Relaxed structures from a DFT study of one NO molecule on free-standing monolayer h-BN with a four-atom hole (one N and its three neighbours) whose 6 rim atoms are replaced by O

They can include metastable forms, forms that only their symmetry keeps from distorting, and reference structures, such as a clean host or a free molecule. Many lattices were held, and may come from another functional. Learned potentials proposed many of the starting structures, and made any amorphous part.

A sheet (33 B, 30 N and 7 O atoms, net moment 1 μB), relaxed in r2SCAN+rVV10:
70
Lattice="14.9898 0 0 -7.4949 12.9816 0 0 0 14" pbc="T T F"
B 3.708 0.671 5.85
O -1.205 2.253 5.837
O -6.147 10.813 5.817
B -4.969 11.521 5.839
O -4.945 12.896 5.815
N 7.492 0.002 5.9
B 6.237 0.72 5.884
B 8.747 0.72 5.89
B 11.275 0.671 5.872
N 3.682 2.127 5.859
N 11.302 2.127 5.865
N 6.228 2.161 5.872
N 8.756 2.161 5.876
O 1.198 2.252 5.856
B -0.003 2.921 5.867
B 2.434 2.878 5.868
B 4.956 2.863 5.869
B 7.492 2.882 5.873
B 10.027 2.863 5.872
B 12.55 2.878 5.864
N -2.493 4.325 5.888
N 2.487 4.325 5.892
N 4.984 4.316 5.876
N 7.492 4.327 5.87
N 10 4.316 5.874
N -0.003 4.356 5.903
B 3.74 5.044 5.891
B 6.24 5.05 5.874
B 8.743 5.05 5.872
B 11.243 5.044 5.888
B -1.254 5.062 5.907
B 1.248 5.062 5.91
N -1.254 6.498 5.926
N 1.248 6.498 5.93
N 3.746 6.489 5.904
N 6.248 6.505 5.876
N 8.736 6.505 5.872
N 11.237 6.489 5.898
B -2.503 7.211 5.917
B -0.003 7.215 5.936
B 2.497 7.211 5.923
B 4.995 7.217 5.892
B 9.989 7.217 5.884
B 7.492 7.255 5.87
N -2.496 8.649 5.922
N 2.49 8.649 5.931
N -4.997 8.662 5.878
N -0.003 8.654 5.944
N 4.991 8.662 5.894
N 7.492 8.727 5.861
B -3.739 9.367 5.896
B -1.25 9.374 5.932
B 1.243 9.374 5.937
B 3.733 9.367 5.912
B 6.218 9.432 5.874
B 8.767 9.432 5.851
N -3.726 10.803 5.885
N -1.245 10.815 5.923
N 1.239 10.816 5.929
N 3.719 10.803 5.907
O 6.142 10.815 5.868
B -2.489 11.534 5.896
B -0.003 11.541 5.919
B 2.482 11.534 5.911
B 4.962 11.521 5.878
O 4.94 12.896 5.857
N -2.507 12.975 5.878
N 2.501 12.975 5.894
O -7.213 12.788 8.013
N 14.386 0.531 8.185

A sheet (33 B, 30 N and 7 O atoms, net moment 1 μB), relaxed in r2SCAN+rVV10:
70
Lattice="14.9898 0 0 -7.4949 12.9816 0 0 0 14" pbc="T T F"
O -6.154 10.812 5.849
O -4.952 12.893 5.827
N 7.486 -0.001 5.895
B 3.702 0.669 5.855
B 6.231 0.717 5.883
B 8.74 0.717 5.887
B 11.27 0.668 5.869
N 3.675 2.125 5.857
N 11.296 2.125 5.868
O 1.192 2.25 5.854
N 6.222 2.158 5.872
N 8.749 2.158 5.878
O -1.211 2.25 5.854
B -0.01 2.918 5.862
B 2.427 2.875 5.861
B 4.95 2.86 5.866
B 7.486 2.879 5.874
B 10.021 2.86 5.875
B 12.544 2.876 5.867
N 2.481 4.322 5.873
N 4.978 4.313 5.869
N 7.485 4.324 5.872
N 9.993 4.313 5.878
N 12.49 4.323 5.881
N -0.01 4.354 5.88
B 3.734 5.041 5.875
B 6.234 5.047 5.871
B 8.737 5.047 5.876
B 11.237 5.041 5.885
B -1.26 5.059 5.888
B 1.241 5.059 5.884
N -1.26 6.495 5.902
N 1.241 6.495 5.895
N 3.74 6.487 5.884
N 6.242 6.502 5.873
N 8.729 6.502 5.879
N 11.231 6.487 5.896
B -2.509 7.208 5.904
B -0.009 7.213 5.904
B 2.49 7.209 5.894
B 4.989 7.215 5.88
B 9.982 7.215 5.889
B 7.485 7.252 5.873
N -2.502 8.647 5.911
N 2.483 8.647 5.902
N -0.009 8.652 5.911
N 4.985 8.659 5.881
N 7.486 8.724 5.867
N 9.986 8.659 5.889
B -3.746 9.364 5.899
B -1.256 9.371 5.912
B 1.237 9.371 5.908
B 3.727 9.365 5.893
B 6.211 9.429 5.868
B 8.76 9.429 5.869
N -3.732 10.8 5.891
N -1.251 10.813 5.909
N 1.233 10.813 5.908
N 3.714 10.801 5.893
O 6.136 10.811 5.856
B -4.975 11.517 5.858
B -2.495 11.531 5.894
B -0.009 11.538 5.905
B 2.477 11.531 5.897
B 4.958 11.519 5.869
O 4.934 12.894 5.854
N -2.513 12.973 5.879
N 2.494 12.973 5.886
O 14.729 0.072 8.001
N 0.882 0.118 8.173

A sheet (33 B, 30 N and 7 O atoms, net moment 1 μB), relaxed in r2SCAN+rVV10:
70
Lattice="14.9898 0 0 -7.4949 12.9816 0 0 0 14" pbc="T T F"
N 7.489 12.851 5.501
O 7.424 12.931 6.654
N 4.988 4.319 8.449
N 7.496 4.331 8.443
B 6.244 5.053 8.445
B 8.747 5.053 8.446
N 6.252 6.508 8.446
N 8.739 6.508 8.445
B 7.496 7.258 8.444
N 7.496 8.73 8.443
B 8.77 9.435 8.442
O -6.144 10.818 8.426
B -4.964 11.525 8.446
O -4.941 12.899 8.439
N 7.496 0.006 8.476
B 3.712 0.675 8.451
B 6.241 0.723 8.465
B 8.75 0.723 8.469
B 11.279 0.674 8.468
N 3.686 2.131 8.452
N 11.306 2.131 8.459
N 6.232 2.165 8.453
N 8.759 2.165 8.456
O -1.201 2.256 8.454
O 1.204 2.257 8.464
B 0.002 2.924 8.466
B 2.438 2.882 8.46
B 4.96 2.867 8.451
B 7.496 2.885 8.45
B 10.031 2.867 8.455
B 12.554 2.882 8.46
N -2.49 4.329 8.468
N 2.492 4.33 8.467
N 10.003 4.319 8.451
N 0.001 4.36 8.48
B 3.744 5.048 8.461
B 11.247 5.048 8.462
B -1.25 5.066 8.48
B 1.252 5.066 8.48
N -3.749 6.493 8.468
N -1.25 6.502 8.49
N 1.251 6.502 8.49
N 3.75 6.493 8.467
B -2.499 7.215 8.483
B 0.001 7.219 8.495
B 2.501 7.215 8.483
B 4.999 7.221 8.458
B 9.992 7.221 8.457
N -4.993 8.665 8.457
N -2.492 8.653 8.487
N 0.001 8.658 8.499
N 2.494 8.653 8.488
N 4.995 8.665 8.463
B -3.735 9.37 8.472
B -1.245 9.377 8.494
B 1.247 9.377 8.495
B 3.737 9.371 8.477
B 6.221 9.435 8.456
N -3.721 10.807 8.47
N -1.241 10.819 8.491
N 1.243 10.819 8.492
N 3.724 10.807 8.477
O 6.146 10.817 8.462
B -2.485 11.537 8.477
B 0.001 11.544 8.488
B 2.487 11.537 8.483
B 4.968 11.525 8.47
O 4.943 12.9 8.47
N -2.503 12.979 8.465
N 2.504 12.979 8.475
